Relaxed structures: Fm-3m HfO2(110) on Fm-3m RbCl(100)

6 cells of HfO2(110) on 5 of RbCl(100), with [1-10] along [01-3]; the film is strained by +2.8% and −3.0% in the plane and +0.7% along its normal. The learned potential PET-MAD placed the film on the substrate, for up to three pairs of terminations. DFT then relaxed up to 6 Å on each side of the interface, with the rest of the substrate held and the rest of the film rigid, and the same atoms of each slab alone.

The interface (30 Cl, 66 Hf, 132 O and 30 Rb atoms), relaxed in r2SCAN+rVV10:
258
Lattice="4.634 9.268 0 -9.268 4.634 0 0 0 50.4" pbc="T T F"
Cl -0.005 0.005 6.509
Rb -2.32 2.321 6.512
Cl -4.639 4.639 6.509
Cl -0.005 4.639 6.509
Rb -6.954 6.955 6.512
Rb -2.32 6.955 6.512
Rb 2.314 6.955 6.512
Cl -4.639 9.273 6.509
Cl -0.005 9.273 6.509
Rb -2.32 11.589 6.512
Cl -2.314 2.325 9.759
Rb -9.26 4.642 9.769
Rb -4.626 4.642 9.769
Rb 0.008 4.642 9.769
Cl -6.948 6.958 9.759
Cl -2.314 6.959 9.759
Cl 2.32 6.959 9.759
Rb -4.626 9.276 9.769
Rb 0.008 9.276 9.769
Cl -2.314 11.592 9.759
Cl 0 0 13.054
Rb -2.317 2.317 13.054
Cl -4.634 4.634 13.054
Cl 0 4.634 13.054
Rb -6.951 6.951 13.054
Rb -2.317 6.951 13.054
Rb 2.317 6.951 13.054
Cl -4.634 9.268 13.054
Cl 0 9.268 13.054
Rb -2.317 11.585 13.054
Rb 0 0 16.331
Cl -2.317 2.317 16.331
Rb -4.634 4.634 16.331
Rb 0 4.634 16.331
Cl -6.951 6.951 16.331
Cl -2.317 6.951 16.331
Cl 2.317 6.951 16.331
Rb -4.634 9.268 16.331
Rb 0 9.268 16.331
Cl -2.317 11.585 16.331
Rb -2.304 2.345 19.544
Cl -0.07 4.705 19.527
Cl -4.819 4.83 19.514
Rb 2.339 6.837 19.581
Rb -7.132 7.057 19.616
Cl 0.15 9.173 19.596
Rb -2.116 11.455 19.639
Rb -2.317 6.986 19.658
Cl -4.579 13.756 19.719
Cl -4.614 9.243 19.788
Cl -2.979 3.162 22.403
Rb -5.296 5.191 22.685
Rb -0.588 4.918 22.846
Rb -4.203 13.031 22.818
Cl 2.251 6.276 22.872
Cl -8.082 6.907 22.945
Rb 0.917 9.289 22.931
Cl -1.586 11.315 22.945
Cl -2 7.661 22.959
Rb -4.598 9.145 23.206
O 0.498 4.623 25.349
O -4.173 6.886 25.287
O -1.109 1.477 25.364
O -5.688 3.96 25.355
O 2.019 7.84 25.413
O -6.519 8.225 25.398
O -0.401 8.972 25.404
O -2.679 9.971 25.388
O -5.019 11.301 25.413
O -3.528 2.753 25.497
O -8.158 4.987 25.453
O -1.928 5.76 25.486
Hf 0.765 2.533 25.603
Hf -2.308 7.924 25.641
Hf -0.863 11.096 25.623
Hf 2.273 5.706 25.655
Hf -3.854 4.858 25.807
Hf 3.801 8.763 25.889
Hf -2.309 2.154 27.015
Hf -6.914 4.482 27.008
Hf -0.704 5.207 27.031
Hf -5.384 7.568 26.968
Hf 0.752 8.375 27.01
Hf -3.845 10.613 27
O -0.486 3.152 27.149
O -2.055 11.695 27.147
O 1.055 6.301 27.181
O -3.595 8.533 27.19
O -5.096 5.516 27.284
O -7.409 6.648 27.262
O -1.223 7.426 27.303
O -5.868 9.768 27.298
O 0.265 10.503 27.308
O -2.744 4.296 27.385
O 2.584 9.379 27.371
O -4.3 12.79 27.397
O -2.71 2.347 29.136
O -7.322 4.696 29.123
O -1.148 5.456 29.127
O -5.798 7.767 29.106
O 0.377 8.534 29.132
O -4.249 10.826 29.133
O 1.151 4.291 29.216
O -1.936 9.698 29.232
O -0.368 1.202 29.265
O -5.025 3.509 29.25
Hf -3.301 4.583 29.349
O -3.466 6.602 29.28
Hf -7.916 6.902 29.309
O 2.707 7.368 29.275
Hf -1.749 7.675 29.32
Hf -6.375 9.985 29.318
Hf -0.2 10.756 29.321
Hf -4.843 13.079 29.353
Hf -1.784 1.897 31.017
O 0.16 2.856 31.017
O -2.183 4.028 31.017
Hf -6.419 4.215 31.017
Hf -0.24 4.987 31.017
O -4.474 5.173 31.017
O 1.704 5.946 31.017
O -6.817 6.345 31.017
O -0.639 7.117 31.017
Hf -4.874 7.304 31.017
Hf 1.305 8.076 31.017
O -2.93 8.263 31.017
O 3.249 9.035 31.017
O -5.272 9.434 31.017
O 0.906 10.207 31.017
Hf -3.329 10.393 31.017
O -1.385 11.352 31.017
O -3.728 12.524 31.017
O -0.639 1.325 32.81
O -2.93 2.47 32.811
O -5.272 3.642 32.81
O 0.906 4.414 32.81
Hf -3.329 4.601 32.81
O -7.564 4.787 32.811
O -1.385 5.559 32.811
O -3.728 6.731 32.81
Hf -7.963 6.918 32.81
O 2.451 7.503 32.81
Hf -1.785 7.69 32.81
O -6.019 7.877 32.811
O 0.16 8.649 32.811
O -2.183 9.82 32.81
Hf -6.419 10.007 32.81
Hf -0.24 10.779 32.81
O -4.474 10.966 32.811
Hf -4.874 13.096 32.81
Hf -1.784 1.897 34.604
O 0.16 2.856 34.604
O -2.183 4.028 34.604
Hf -6.419 4.215 34.604
Hf -0.24 4.987 34.604
O -4.474 5.173 34.604
O 1.704 5.946 34.604
O -6.817 6.345 34.604
O -0.639 7.117 34.604
Hf -4.874 7.304 34.604
Hf 1.305 8.076 34.604
O -2.93 8.263 34.604
O 3.249 9.035 34.604
O -5.272 9.434 34.604
O 0.906 10.207 34.604
Hf -3.329 10.393 34.604
O -1.385 11.352 34.604
O -3.728 12.524 34.604
O -0.639 1.325 36.398
O -2.93 2.47 36.398
O -5.272 3.642 36.398
O 0.906 4.414 36.398
Hf -3.329 4.601 36.398
O -7.564 4.787 36.398
O -1.385 5.559 36.398
O -3.728 6.731 36.398
Hf -7.963 6.918 36.398
O 2.451 7.503 36.398
Hf -1.785 7.69 36.398
O -6.019 7.877 36.398
O 0.16 8.649 36.398
O -2.183 9.82 36.398
Hf -6.419 10.007 36.398
Hf -0.24 10.779 36.398
O -4.474 10.966 36.398
Hf -4.874 13.096 36.398
Hf -1.784 1.897 38.191
O 0.16 2.856 38.192
O -2.183 4.028 38.192
Hf -6.419 4.215 38.191
Hf -0.24 4.987 38.191
O -4.474 5.173 38.192
O 1.704 5.946 38.192
O -6.817 6.345 38.192
O -0.639 7.117 38.192
Hf -4.874 7.304 38.191
Hf 1.305 8.076 38.191
O -2.93 8.263 38.192
O 3.249 9.035 38.192
O -5.272 9.434 38.192
O 0.906 10.207 38.192
Hf -3.329 10.393 38.191
O -1.385 11.352 38.192
O -3.728 12.524 38.192
O -0.409 1.211 39.944
O -5.043 3.528 39.944
O 1.136 4.301 39.944
Hf -3.303 4.59 39.858
O -3.498 6.618 39.944
Hf -7.937 6.907 39.858
O 2.681 7.39 39.944
Hf -1.758 7.679 39.858
O -1.953 9.707 39.944
Hf -6.392 9.996 39.858
Hf -0.214 10.769 39.858
Hf -4.848 13.086 39.858
O -2.736 2.373 40.102
O -7.37 4.689 40.102
O -1.191 5.462 40.102
O -5.825 7.779 40.102
O 0.353 8.551 40.102
O -4.281 10.868 40.102
O -2.861 4.367 41.885
O -7.495 6.684 41.885
O -1.316 7.456 41.885
O -5.95 9.773 41.885
O 0.229 10.546 41.885
O -4.405 12.862 41.885
O -0.585 3.228 42.011
O -5.219 5.545 42.011
O 0.96 6.318 42.011
O -3.674 8.635 42.011
O 2.505 9.407 42.011
O -2.129 11.724 42.011
Hf -2.378 2.194 42.247
Hf -7.012 4.511 42.247
Hf -0.834 5.283 42.247
Hf -5.468 7.6 42.247
Hf 0.711 8.373 42.247
Hf -3.923 10.69 42.247
Hf 0.663 2.605 43.487
Hf -3.971 4.922 43.487
Hf 2.208 5.694 43.487
Hf -2.426 8.011 43.487
Hf 3.752 8.784 43.487
Hf -0.882 11.101 43.487
O -3.579 2.795 43.789
O -8.213 5.112 43.789
O -2.034 5.884 43.789
O -6.668 8.201 43.789
O -0.489 8.974 43.789
O -5.123 11.291 43.789
O -1.144 1.578 43.879
O -5.778 3.895 43.879
O 0.401 4.667 43.879
O -4.233 6.984 43.879
O 1.946 7.756 43.879
O -2.689 10.073 43.879

The strained slab of Fm-3m HfO2(110) alone (66 Hf and 132 O atoms), relaxed in r2SCAN+rVV10:
198
Lattice="4.634 9.268 0 -9.268 4.634 0 0 0 32" pbc="T T F"
O -1.128 1.569 6.742
O -5.762 3.886 6.742
O 0.416 4.658 6.741
O -4.217 6.975 6.741
O 1.962 7.747 6.742
O -2.672 10.064 6.742
O -3.558 2.784 6.826
O -8.192 5.101 6.826
O -2.013 5.873 6.826
O -6.647 8.19 6.826
O -0.469 8.963 6.827
O -5.104 11.28 6.827
Hf 0.686 2.592 7.127
Hf -3.948 4.909 7.127
Hf 2.231 5.681 7.127
Hf -2.403 7.998 7.127
Hf 3.776 8.771 7.127
Hf -0.858 11.088 7.127
Hf -2.346 2.178 8.362
Hf -6.98 4.495 8.362
Hf -0.802 5.267 8.362
Hf -5.436 7.584 8.362
Hf 0.743 8.357 8.362
Hf -3.891 10.674 8.362
O -0.543 3.207 8.613
O -5.177 5.524 8.613
O 1.001 6.296 8.613
O -3.633 8.614 8.613
O 2.546 9.386 8.613
O -2.088 11.703 8.613
O -2.82 4.345 8.717
O -7.454 6.662 8.717
O -1.275 7.435 8.717
O -5.909 9.752 8.717
O 0.27 10.524 8.717
O -4.364 12.841 8.717
O -2.709 2.359 10.511
O -7.343 4.676 10.511
O -1.164 5.448 10.511
O -5.798 7.765 10.511
O 0.381 8.537 10.511
O -4.253 10.855 10.511
O -0.385 1.197 10.66
O -5.019 3.514 10.66
O 1.159 4.286 10.66
Hf -3.282 4.576 10.736
O -3.475 6.603 10.66
Hf -7.916 6.893 10.735
O 2.704 7.376 10.66
Hf -1.738 7.665 10.736
O -1.93 9.693 10.66
Hf -6.372 9.983 10.735
Hf -0.193 10.755 10.736
Hf -4.827 13.072 10.735
Hf -1.767 1.887 12.412
O 0.178 2.846 12.413
O -2.165 4.018 12.413
Hf -6.401 4.204 12.412
Hf -0.222 4.976 12.412
O -4.456 5.163 12.413
O 1.722 5.935 12.413
O -6.799 6.335 12.413
O -0.621 7.107 12.413
Hf -4.856 7.293 12.412
Hf 1.323 8.066 12.412
O -2.912 8.252 12.413
O 3.267 9.025 12.413
O -5.255 9.424 12.413
O 0.924 10.196 12.413
Hf -3.311 10.383 12.412
O -1.367 11.342 12.413
O -3.71 12.513 12.413
O -0.621 1.315 14.206
O -2.912 2.46 14.207
O -5.255 3.631 14.206
O 0.924 4.404 14.206
Hf -3.311 4.59 14.206
O -7.546 4.777 14.207
O -1.367 5.549 14.207
O -3.71 6.721 14.206
Hf -7.945 6.907 14.206
O 2.469 7.493 14.206
Hf -1.767 7.68 14.206
O -6.001 7.866 14.207
O 0.178 8.639 14.207
O -2.165 9.81 14.206
Hf -6.401 9.997 14.206
Hf -0.222 10.769 14.206
O -4.456 10.956 14.207
Hf -4.856 13.086 14.206
Hf -1.767 1.887 16
O 0.178 2.846 16
O -2.165 4.018 16
Hf -6.401 4.204 16
Hf -0.222 4.976 16
O -4.456 5.163 16
O 1.722 5.935 16
O -6.799 6.335 16
O -0.621 7.107 16
Hf -4.856 7.293 16
Hf 1.323 8.066 16
O -2.912 8.252 16
O 3.267 9.025 16
O -5.255 9.424 16
O 0.924 10.196 16
Hf -3.311 10.383 16
O -1.367 11.342 16
O -3.71 12.513 16
O -0.621 1.315 17.794
O -2.912 2.46 17.794
O -5.255 3.631 17.794
O 0.924 4.404 17.794
Hf -3.311 4.59 17.794
O -7.546 4.777 17.794
O -1.367 5.549 17.794
O -3.71 6.721 17.794
Hf -7.945 6.907 17.794
O 2.469 7.493 17.794
Hf -1.767 7.68 17.794
O -6.001 7.866 17.794
O 0.178 8.639 17.794
O -2.165 9.81 17.794
Hf -6.401 9.997 17.794
Hf -0.222 10.769 17.794
O -4.456 10.956 17.794
Hf -4.856 13.086 17.794
Hf -1.767 1.887 19.587
O 0.178 2.846 19.588
O -2.165 4.018 19.587
Hf -6.401 4.204 19.587
Hf -0.222 4.976 19.587
O -4.456 5.163 19.588
O 1.722 5.935 19.588
O -6.799 6.335 19.587
O -0.621 7.107 19.587
Hf -4.856 7.293 19.587
Hf 1.323 8.066 19.587
O -2.912 8.252 19.588
O 3.267 9.025 19.588
O -5.255 9.424 19.587
O 0.924 10.196 19.587
Hf -3.311 10.383 19.587
O -1.367 11.342 19.588
O -3.71 12.513 19.587
O -0.391 1.201 21.34
O -5.025 3.518 21.34
O 1.154 4.29 21.34
Hf -3.285 4.58 21.254
O -3.48 6.607 21.34
Hf -7.919 6.897 21.254
O 2.699 7.38 21.34
Hf -1.74 7.669 21.254
O -1.935 9.697 21.34
Hf -6.374 9.986 21.254
Hf -0.196 10.758 21.254
Hf -4.83 13.075 21.254
O -2.718 2.362 21.498
O -7.352 4.679 21.498
O -1.173 5.452 21.498
O -5.807 7.769 21.498
O 0.371 8.541 21.498
O -4.263 10.858 21.498
O -2.843 4.357 23.281
O -7.477 6.674 23.281
O -1.298 7.446 23.281
O -5.932 9.763 23.281
O 0.247 10.535 23.281
O -4.387 12.852 23.281
O -0.567 3.218 23.407
O -5.201 5.535 23.407
O 0.978 6.308 23.407
O -3.656 8.624 23.407
O 2.523 9.397 23.407
O -2.111 11.714 23.407
Hf -2.36 2.184 23.643
Hf -6.994 4.501 23.643
Hf -0.816 5.273 23.643
Hf -5.45 7.59 23.643
Hf 0.729 8.362 23.643
Hf -3.905 10.679 23.643
Hf 0.681 2.595 24.883
Hf -3.953 4.912 24.883
Hf 2.226 5.684 24.883
Hf -2.408 8.001 24.883
Hf 3.77 8.773 24.883
Hf -0.864 11.09 24.883
O -3.561 2.785 25.185
O -8.195 5.102 25.185
O -2.016 5.874 25.185
O -6.65 8.191 25.185
O -0.471 8.963 25.185
O -5.105 11.28 25.185
O -1.126 1.567 25.275
O -5.76 3.884 25.275
O 0.419 4.657 25.275
O -4.215 6.974 25.275
O 1.963 7.746 25.275
O -2.671 10.063 25.275
